Relaxed structures from a DFT study of ZnEt2 adsorbed on bare Cu(100)

They can include metastable forms and reference structures, such as a clean host or a free molecule. Learned potentials proposed many of the starting structures, and made any amorphous part.

A slab (C4Cu64H10Zn), relaxed in r2SCAN+rVV10 with the first 32 atoms held:
79
Lattice="10.07 0 0 0 10.07 0 0 0 29" pbc="T T F"
Cu 1.259 1.259 5
Cu 3.776 1.259 5
Cu 6.294 1.259 5
Cu 8.811 1.259 5
Cu 1.259 3.776 5
Cu 3.776 3.776 5
Cu 6.294 3.776 5
Cu 8.811 3.776 5
Cu 1.259 6.294 5
Cu 3.776 6.294 5
Cu 6.294 6.294 5
Cu 8.811 6.294 5
Cu 1.259 8.811 5
Cu 3.776 8.811 5
Cu 6.294 8.811 5
Cu 8.811 8.811 5
Cu 0 0 6.78
Cu 2.518 0 6.78
Cu 5.035 0 6.78
Cu 7.553 0 6.78
Cu 0 2.518 6.78
Cu 2.518 2.518 6.78
Cu 5.035 2.518 6.78
Cu 7.553 2.518 6.78
Cu 0 5.035 6.78
Cu 2.518 5.035 6.78
Cu 5.035 5.035 6.78
Cu 7.553 5.035 6.78
Cu 0 7.553 6.78
Cu 2.518 7.553 6.78
Cu 5.035 7.553 6.78
Cu 7.553 7.553 6.78
Cu 1.259 1.259 8.57
Cu 3.77 1.262 8.566
Cu 6.294 1.259 8.56
Cu 8.818 1.256 8.566
Cu 1.261 3.769 8.565
Cu 3.788 3.788 8.597
Cu 6.275 3.788 8.588
Cu 8.816 3.771 8.557
Cu 1.259 6.294 8.56
Cu 3.787 6.277 8.583
Cu 6.294 6.294 8.6
Cu 8.801 6.31 8.582
Cu 1.257 8.819 8.565
Cu 3.772 8.817 8.557
Cu 6.312 8.8 8.587
Cu 8.8 8.8 8.596
Cu 0.002 0.003 10.305
Cu 5.032 0 10.296
Cu 7.549 0.037 10.298
Cu 2.516 2.515 10.305
Cu 5.039 2.481 10.298
Cu 7.556 2.518 10.296
Cu 10.069 2.52 10.305
Cu 2.478 5.037 10.296
Cu 7.588 5 10.287
Cu 10.068 5.033 10.295
Cu 0.039 7.551 10.296
Cu 2.52 7.555 10.295
Cu 4.999 7.588 10.286
Cu 2.519 10.068 10.305
Cu 5.021 5.03 10.436
Cu 7.566 7.558 10.433
Zn 6.292 6.296 12.092
H 4.13 4.572 12.324
H 8.452 8.009 12.335
H 6.15 3.153 12.886
C 4.981 4.988 12.89
C 7.597 7.6 12.901
H 6.438 9.441 12.885
C 5.723 3.861 13.605
H 4.503 5.68 13.595
H 8.07 6.908 13.611
C 6.858 8.733 13.608
H 6.551 4.233 14.214
H 6.025 8.368 14.214
H 5.056 3.295 14.264
H 7.524 9.297 14.269

A slab (C4Cu64H10Zn), relaxed in r2SCAN+rVV10 with the first 32 atoms held:
79
Lattice="10.07 0 0 0 10.07 0 0 0 29" pbc="T T F"
Cu 1.259 1.259 5
Cu 3.776 1.259 5
Cu 6.294 1.259 5
Cu 8.811 1.259 5
Cu 1.259 3.776 5
Cu 3.776 3.776 5
Cu 6.294 3.776 5
Cu 8.811 3.776 5
Cu 1.259 6.294 5
Cu 3.776 6.294 5
Cu 6.294 6.294 5
Cu 8.811 6.294 5
Cu 1.259 8.811 5
Cu 3.776 8.811 5
Cu 6.294 8.811 5
Cu 8.811 8.811 5
Cu 0 0 6.78
Cu 2.518 0 6.78
Cu 5.035 0 6.78
Cu 7.553 0 6.78
Cu 0 2.518 6.78
Cu 2.518 2.518 6.78
Cu 5.035 2.518 6.78
Cu 7.553 2.518 6.78
Cu 0 5.035 6.78
Cu 2.518 5.035 6.78
Cu 5.035 5.035 6.78
Cu 7.553 5.035 6.78
Cu 0 7.553 6.78
Cu 2.518 7.553 6.78
Cu 5.035 7.553 6.78
Cu 7.553 7.553 6.78
Cu 1.27 1.241 8.583
Cu 3.777 1.259 8.601
Cu 6.284 1.277 8.583
Cu 8.812 1.259 8.561
Cu 1.254 3.781 8.557
Cu 3.794 3.765 8.587
Cu 6.282 3.765 8.596
Cu 8.809 3.783 8.566
Cu 1.252 6.296 8.565
Cu 3.776 6.294 8.559
Cu 6.301 6.292 8.565
Cu 8.812 6.294 8.57
Cu 1.271 8.823 8.596
Cu 3.759 8.823 8.587
Cu 6.299 8.807 8.557
Cu 8.814 8.805 8.566
Cu 10.034 0.003 10.297
Cu 0.002 2.519 10.296
Cu 7.591 2.515 10.296
Cu 2.481 2.55 10.287
Cu 0.002 5.033 10.305
Cu 2.514 5.034 10.295
Cu 7.555 5.038 10.305
Cu 5.032 5.075 10.296
Cu 2.52 7.514 10.296
Cu 10.068 7.55 10.305
Cu 5.038 7.555 10.295
Cu 7.551 7.555 10.305
Cu 5.073 10.038 10.286
Cu 7.552 10.069 10.296
Cu 5.048 2.527 10.437
Cu 2.506 10.062 10.435
Zn 3.778 1.26 12.092
H 5.892 3.042 12.333
H 1.683 9.536 12.342
C 5.05 2.603 12.895
H 3.826 4.402 12.875
H 3.765 8.198 12.879
C 2.52 9.983 12.905
H 2.021 0.582 13.618
H 5.543 1.927 13.607
C 4.269 3.71 13.599
C 3.314 8.883 13.606
H 3.449 3.316 14.205
H 4.13 9.285 14.212
H 4.914 4.299 14.261
H 2.677 8.285 14.266

A slab (C4Cu64H10Zn), relaxed in r2SCAN+rVV10 with the first 32 atoms held:
79
Lattice="10.07 0 0 0 10.07 0 0 0 29" pbc="T T F"
Cu 1.259 1.259 5
Cu 3.776 1.259 5
Cu 6.294 1.259 5
Cu 8.811 1.259 5
Cu 1.259 3.776 5
Cu 3.776 3.776 5
Cu 6.294 3.776 5
Cu 8.811 3.776 5
Cu 1.259 6.294 5
Cu 3.776 6.294 5
Cu 6.294 6.294 5
Cu 8.811 6.294 5
Cu 1.259 8.811 5
Cu 3.776 8.811 5
Cu 6.294 8.811 5
Cu 8.811 8.811 5
Cu 0 0 6.78
Cu 2.518 0 6.78
Cu 5.035 0 6.78
Cu 7.553 0 6.78
Cu 0 2.518 6.78
Cu 2.518 2.518 6.78
Cu 5.035 2.518 6.78
Cu 7.553 2.518 6.78
Cu 0 5.035 6.78
Cu 2.518 5.035 6.78
Cu 5.035 5.035 6.78
Cu 7.553 5.035 6.78
Cu 0 7.553 6.78
Cu 2.518 7.553 6.78
Cu 5.035 7.553 6.78
Cu 7.553 7.553 6.78
Cu 1.263 1.264 8.57
Cu 3.772 1.264 8.568
Cu 6.292 1.254 8.571
Cu 8.814 1.254 8.568
Cu 1.26 3.777 8.575
Cu 3.771 3.772 8.57
Cu 6.29 3.779 8.567
Cu 8.812 3.776 8.564
Cu 1.262 6.289 8.565
Cu 3.78 6.29 8.572
Cu 6.306 6.307 8.588
Cu 8.792 6.311 8.578
Cu 1.26 8.819 8.561
Cu 3.783 8.816 8.568
Cu 6.317 8.79 8.606
Cu 8.79 8.797 8.598
Cu 0.01 0.005 10.297
Cu 5.027 0.01 10.295
Cu 7.556 0.032 10.311
Cu 2.517 2.515 10.313
Cu 5.036 2.517 10.306
Cu 7.552 2.519 10.302
Cu 10.066 2.515 10.304
Cu 2.523 5.036 10.313
Cu 5.032 5.026 10.296
Cu 7.548 4.999 10.312
Cu 10.06 5.036 10.298
Cu 0.038 7.57 10.288
Cu 2.521 7.56 10.299
Cu 5 7.553 10.302
Cu 2.521 10.069 10.306
Cu 7.555 7.529 10.517
Zn 8.885 6.313 12.117
H 6.106 7.792 12.32
C 7.162 7.641 12.598
H 7.61 9.773 12.627
H 1.651 4.876 12.716
H 1.821 6.564 13.183
H 7.09 6.811 13.318
C 7.719 8.889 13.273
C 1.384 5.609 13.49
H 8.787 8.801 13.489
C 9.947 5.705 13.672
H 9.527 4.738 13.965
H 7.201 9.112 14.212
H 1.893 5.294 14.408
H 9.7 6.416 14.47

A slab (C4Cu64H10Zn), relaxed in r2SCAN+rVV10 with the first 32 atoms held:
79
Lattice="10.07 0 0 0 10.07 0 0 0 29" pbc="T T F"
Cu 1.259 1.259 5
Cu 3.776 1.259 5
Cu 6.294 1.259 5
Cu 8.811 1.259 5
Cu 1.259 3.776 5
Cu 3.776 3.776 5
Cu 6.294 3.776 5
Cu 8.811 3.776 5
Cu 1.259 6.294 5
Cu 3.776 6.294 5
Cu 6.294 6.294 5
Cu 8.811 6.294 5
Cu 1.259 8.811 5
Cu 3.776 8.811 5
Cu 6.294 8.811 5
Cu 8.811 8.811 5
Cu 0 0 6.78
Cu 2.518 0 6.78
Cu 5.035 0 6.78
Cu 7.553 0 6.78
Cu 0 2.518 6.78
Cu 2.518 2.518 6.78
Cu 5.035 2.518 6.78
Cu 7.553 2.518 6.78
Cu 0 5.035 6.78
Cu 2.518 5.035 6.78
Cu 5.035 5.035 6.78
Cu 7.553 5.035 6.78
Cu 0 7.553 6.78
Cu 2.518 7.553 6.78
Cu 5.035 7.553 6.78
Cu 7.553 7.553 6.78
Cu 1.257 1.254 8.571
Cu 3.778 1.253 8.569
Cu 6.297 1.264 8.57
Cu 8.807 1.264 8.567
Cu 1.255 3.779 8.567
Cu 3.777 3.775 8.563
Cu 6.295 3.777 8.575
Cu 8.806 3.772 8.569
Cu 1.271 6.306 8.587
Cu 3.757 6.311 8.577
Cu 6.297 6.289 8.565
Cu 8.816 6.291 8.572
Cu 1.282 8.79 8.606
Cu 3.754 8.797 8.599
Cu 6.295 8.819 8.562
Cu 8.818 8.816 8.569
Cu 2.519 0.031 10.313
Cu 5.044 0.004 10.297
Cu 10.06 0.011 10.293
Cu 0.001 2.517 10.305
Cu 2.517 2.519 10.302
Cu 5.03 2.515 10.304
Cu 7.553 2.515 10.313
Cu 2.515 4.998 10.312
Cu 5.026 5.036 10.296
Cu 7.558 5.037 10.311
Cu 10.067 5.025 10.296
Cu 5.073 7.568 10.291
Cu 7.557 7.559 10.3
Cu 10.037 7.553 10.305
Cu 7.555 10.069 10.306
Cu 2.52 7.527 10.516
Zn 3.846 6.308 12.116
H 1.014 7.746 12.325
C 2.085 7.645 12.574
H 2.439 9.796 12.579
H 6.498 4.589 12.811
H 6.896 6.278 13.104
C 2.598 8.922 13.23
H 2.067 6.819 13.303
H 3.672 8.883 13.431
C 6.35 5.421 13.511
C 4.873 5.731 13.706
H 4.34 4.858 14.098
H 2.083 9.132 14.173
H 6.84 5.137 14.449
H 4.739 6.54 14.434

The free adsorbate (C4H10Zn), relaxed in r2SCAN+rVV10:
15
C4H10Zn
Zn 0.005 -0.001 -0.468
C 0.841 2.658 0.41
C 1.26 1.465 -0.46
H 1.578 3.466 0.376
H -0.112 3.082 0.087
H 0.725 2.375 1.458
H 2.233 1.086 -0.128
H 1.411 1.792 -1.494
C -0.846 -2.659 0.407
C -1.254 -1.465 -0.465
H -0.735 -2.376 1.456
H -1.586 -3.464 0.369
H 0.107 -3.087 0.09
H -1.401 -1.791 -1.5
H -2.227 -1.081 -0.139

A slab (C4Cu64H10Zn), relaxed in rev-vdW-DF2 with the first 32 atoms held:
79
Lattice="10.204 0 0 0 10.204 0 0 0 29.3857" pbc="T T F"
Cu 1.276 1.276 5.067
Cu 3.826 1.276 5.067
Cu 6.378 1.276 5.067
Cu 8.928 1.276 5.067
Cu 1.276 3.826 5.067
Cu 3.826 3.826 5.067
Cu 6.378 3.826 5.067
Cu 8.928 3.826 5.067
Cu 1.276 6.378 5.067
Cu 3.826 6.378 5.067
Cu 6.378 6.378 5.067
Cu 8.928 6.378 5.067
Cu 1.276 8.928 5.067
Cu 3.826 8.928 5.067
Cu 6.378 8.928 5.067
Cu 8.928 8.928 5.067
Cu 0 0 6.87
Cu 2.551 0 6.87
Cu 5.102 0 6.87
Cu 7.653 0 6.87
Cu 0 2.551 6.87
Cu 2.551 2.551 6.87
Cu 5.102 2.551 6.87
Cu 7.653 2.551 6.87
Cu 0 5.102 6.87
Cu 2.551 5.102 6.87
Cu 5.102 5.102 6.87
Cu 7.653 5.102 6.87
Cu 0 7.653 6.87
Cu 2.551 7.653 6.87
Cu 5.102 7.653 6.87
Cu 7.653 7.653 6.87
Cu 1.276 1.276 8.681
Cu 3.82 1.278 8.676
Cu 6.378 1.276 8.669
Cu 8.936 1.274 8.676
Cu 1.279 3.82 8.676
Cu 3.84 3.839 8.705
Cu 6.362 3.838 8.696
Cu 8.935 3.821 8.669
Cu 1.276 6.378 8.671
Cu 3.837 6.363 8.692
Cu 6.377 6.378 8.704
Cu 8.919 6.393 8.692
Cu 1.273 8.936 8.676
Cu 3.82 8.935 8.668
Cu 6.393 8.917 8.695
Cu 8.916 8.916 8.704
Cu 0 0.002 10.441
Cu 2.552 -0.001 10.44
Cu 5.1 0.002 10.431
Cu 7.65 0.032 10.427
Cu 2.551 2.55 10.44
Cu 5.106 2.519 10.427
Cu -0.001 2.553 10.44
Cu 7.655 2.55 10.431
Cu 0.002 5.101 10.432
Cu 2.52 5.104 10.428
Cu 7.69 5.068 10.422
Cu 0.031 7.651 10.429
Cu 2.549 7.655 10.432
Cu 5.065 7.688 10.421
Cu 5.1 5.102 10.556
Cu 7.655 7.654 10.554
Zn 6.377 6.378 12.278
H 4.237 4.62 12.515
H 8.507 8.139 12.524
H 6.296 3.248 13.128
C 5.07 5.058 13.101
C 7.674 7.7 13.11
H 6.44 9.504 13.126
C 5.832 3.954 13.836
H 4.569 5.758 13.796
H 8.176 7.004 13.808
C 6.905 8.803 13.839
H 5.163 3.37 14.491
H 6.641 4.355 14.468
H 6.097 8.401 14.47
H 7.571 9.394 14.492

A slab (C4Cu64H10Zn), relaxed in vdW-DF2 with the first 32 atoms held:
79
Lattice="10.6168 0 0 0 10.6168 0 0 0 30.5747" pbc="T T F"
Cu 1.327 1.327 5.272
Cu 3.981 1.327 5.272
Cu 6.636 1.327 5.272
Cu 9.289 1.327 5.272
Cu 1.327 3.981 5.272
Cu 3.981 3.981 5.272
Cu 6.636 3.981 5.272
Cu 9.289 3.981 5.272
Cu 1.327 6.636 5.272
Cu 3.981 6.636 5.272
Cu 6.636 6.636 5.272
Cu 9.289 6.636 5.272
Cu 1.327 9.289 5.272
Cu 3.981 9.289 5.272
Cu 6.636 9.289 5.272
Cu 9.289 9.289 5.272
Cu 0 0 7.148
Cu 2.655 0 7.148
Cu 5.308 0 7.148
Cu 7.963 0 7.148
Cu 0 2.655 7.148
Cu 2.655 2.655 7.148
Cu 5.308 2.655 7.148
Cu 7.963 2.655 7.148
Cu 0 5.308 7.148
Cu 2.655 5.308 7.148
Cu 5.308 5.308 7.148
Cu 7.963 5.308 7.148
Cu 0 7.963 7.148
Cu 2.655 7.963 7.148
Cu 5.308 7.963 7.148
Cu 7.963 7.963 7.148
Cu 1.327 1.327 9.03
Cu 3.974 1.331 9.024
Cu 6.636 1.327 9.019
Cu 9.297 1.324 9.024
Cu 1.333 3.976 9.026
Cu 6.629 3.99 9.041
Cu 9.297 3.976 9.022
Cu 1.327 6.636 9.022
Cu 3.988 6.627 9.039
Cu 6.635 6.635 9.031
Cu 9.284 6.644 9.039
Cu 1.322 9.295 9.027
Cu 3.974 9.295 9.022
Cu 6.642 9.282 9.04
Cu 3.998 3.997 9.053
Cu 9.274 9.275 9.052
Cu 5.304 0.006 10.845
Cu 7.96 0.021 10.834
Cu 5.311 2.633 10.834
Cu 7.967 2.648 10.845
Cu 0.009 5.306 10.848
Cu 2.639 5.312 10.841
Cu 8 5.28 10.845
Cu 0.015 7.96 10.841
Cu 2.646 7.966 10.848
Cu 5.272 7.992 10.845
Cu -0.001 0 10.851
Cu 2.653 0.002 10.851
Cu 0.002 2.653 10.851
Cu 2.655 2.655 10.851
Cu 5.337 5.337 10.918
Cu 7.935 7.935 10.914
Zn 6.633 6.636 12.959
H 4.619 4.763 13.208
H 8.646 8.499 13.22
H 6.74 3.455 13.73
H 6.524 9.812 13.734
C 5.412 5.2 13.82
C 7.851 8.066 13.832
C 6.261 4.093 14.479
C 7.003 9.177 14.486
H 4.907 5.821 14.57
H 8.352 7.446 14.585
H 5.643 3.443 15.111
H 7.052 4.504 15.112
H 6.21 8.768 15.119
H 7.62 9.828 15.116

A slab (Cu64), relaxed in rev-vdW-DF2 with the first 32 atoms held:
64
Lattice="10.204 0 0 0 10.204 0 0 0 29.3857" pbc="T T F"
Cu 1.276 1.276 5.067
Cu 3.826 1.276 5.067
Cu 6.378 1.276 5.067
Cu 8.928 1.276 5.067
Cu 1.276 3.826 5.067
Cu 3.826 3.826 5.067
Cu 6.378 3.826 5.067
Cu 8.928 3.826 5.067
Cu 1.276 6.378 5.067
Cu 3.826 6.378 5.067
Cu 6.378 6.378 5.067
Cu 8.928 6.378 5.067
Cu 1.276 8.928 5.067
Cu 3.826 8.928 5.067
Cu 6.378 8.928 5.067
Cu 8.928 8.928 5.067
Cu 0 0 6.87
Cu 2.551 0 6.87
Cu 5.102 0 6.87
Cu 7.653 0 6.87
Cu 0 2.551 6.87
Cu 2.551 2.551 6.87
Cu 5.102 2.551 6.87
Cu 7.653 2.551 6.87
Cu 0 5.102 6.87
Cu 2.551 5.102 6.87
Cu 5.102 5.102 6.87
Cu 7.653 5.102 6.87
Cu 0 7.653 6.87
Cu 2.551 7.653 6.87
Cu 5.102 7.653 6.87
Cu 7.653 7.653 6.87
Cu 1.276 1.276 8.689
Cu 3.826 1.276 8.689
Cu 6.378 1.276 8.689
Cu 8.928 1.276 8.689
Cu 1.276 3.826 8.689
Cu 3.826 3.826 8.689
Cu 6.378 3.826 8.689
Cu 8.929 3.826 8.688
Cu 1.276 6.378 8.689
Cu 3.827 6.377 8.689
Cu 6.378 6.378 8.689
Cu 8.929 6.379 8.688
Cu 1.276 8.928 8.689
Cu 3.826 8.928 8.689
Cu 6.378 8.929 8.688
Cu 8.928 8.929 8.689
Cu 0 0.002 10.449
Cu 2.551 0 10.448
Cu 5.103 0 10.449
Cu 7.653 0.001 10.449
Cu 0 2.552 10.45
Cu 7.653 2.552 10.45
Cu 0.001 5.104 10.449
Cu 2.552 5.101 10.448
Cu 5.103 5.102 10.449
Cu 7.654 5.103 10.447
Cu 0.001 7.654 10.45
Cu 2.552 7.653 10.447
Cu 5.103 7.653 10.447
Cu 7.654 7.654 10.449
Cu 2.551 2.551 10.451
Cu 5.102 2.551 10.451

A slab (Cu64), relaxed in vdW-DF2 with the first 32 atoms held:
64
Lattice="10.6168 0 0 0 10.6168 0 0 0 30.5747" pbc="T T F"
Cu 1.327 1.327 5.272
Cu 3.981 1.327 5.272
Cu 6.636 1.327 5.272
Cu 9.289 1.327 5.272
Cu 1.327 3.981 5.272
Cu 3.981 3.981 5.272
Cu 6.636 3.981 5.272
Cu 9.289 3.981 5.272
Cu 1.327 6.636 5.272
Cu 3.981 6.636 5.272
Cu 6.636 6.636 5.272
Cu 9.289 6.636 5.272
Cu 1.327 9.289 5.272
Cu 3.981 9.289 5.272
Cu 6.636 9.289 5.272
Cu 9.289 9.289 5.272
Cu 0 0 7.148
Cu 2.655 0 7.148
Cu 5.308 0 7.148
Cu 7.963 0 7.148
Cu 0 2.655 7.148
Cu 2.655 2.655 7.148
Cu 5.308 2.655 7.148
Cu 7.963 2.655 7.148
Cu 0 5.308 7.148
Cu 2.655 5.308 7.148
Cu 5.308 5.308 7.148
Cu 7.963 5.308 7.148
Cu 0 7.963 7.148
Cu 2.655 7.963 7.148
Cu 5.308 7.963 7.148
Cu 7.963 7.963 7.148
Cu 1.327 1.327 9.034
Cu 3.981 1.327 9.034
Cu 6.636 1.327 9.034
Cu 9.29 1.327 9.034
Cu 1.328 3.982 9.034
Cu 3.982 3.982 9.035
Cu 6.636 3.982 9.035
Cu 9.29 3.981 9.035
Cu 1.327 6.636 9.034
Cu 3.982 6.636 9.035
Cu 6.635 6.635 9.035
Cu 9.29 6.635 9.035
Cu 1.327 9.29 9.034
Cu 3.981 9.29 9.035
Cu 6.635 9.29 9.035
Cu 9.29 9.29 9.035
Cu 0 0 10.855
Cu 2.654 0 10.855
Cu 5.308 0 10.855
Cu 7.963 -0.001 10.856
Cu 0 2.654 10.855
Cu 2.655 2.655 10.855
Cu 5.309 2.655 10.855
Cu 7.963 2.654 10.855
Cu 0.001 5.309 10.855
Cu 2.655 5.309 10.856
Cu 5.309 5.309 10.859
Cu 7.963 5.309 10.856
Cu -0.001 7.963 10.856
Cu 2.654 7.963 10.855
Cu 5.309 7.963 10.856
Cu 7.963 7.963 10.855
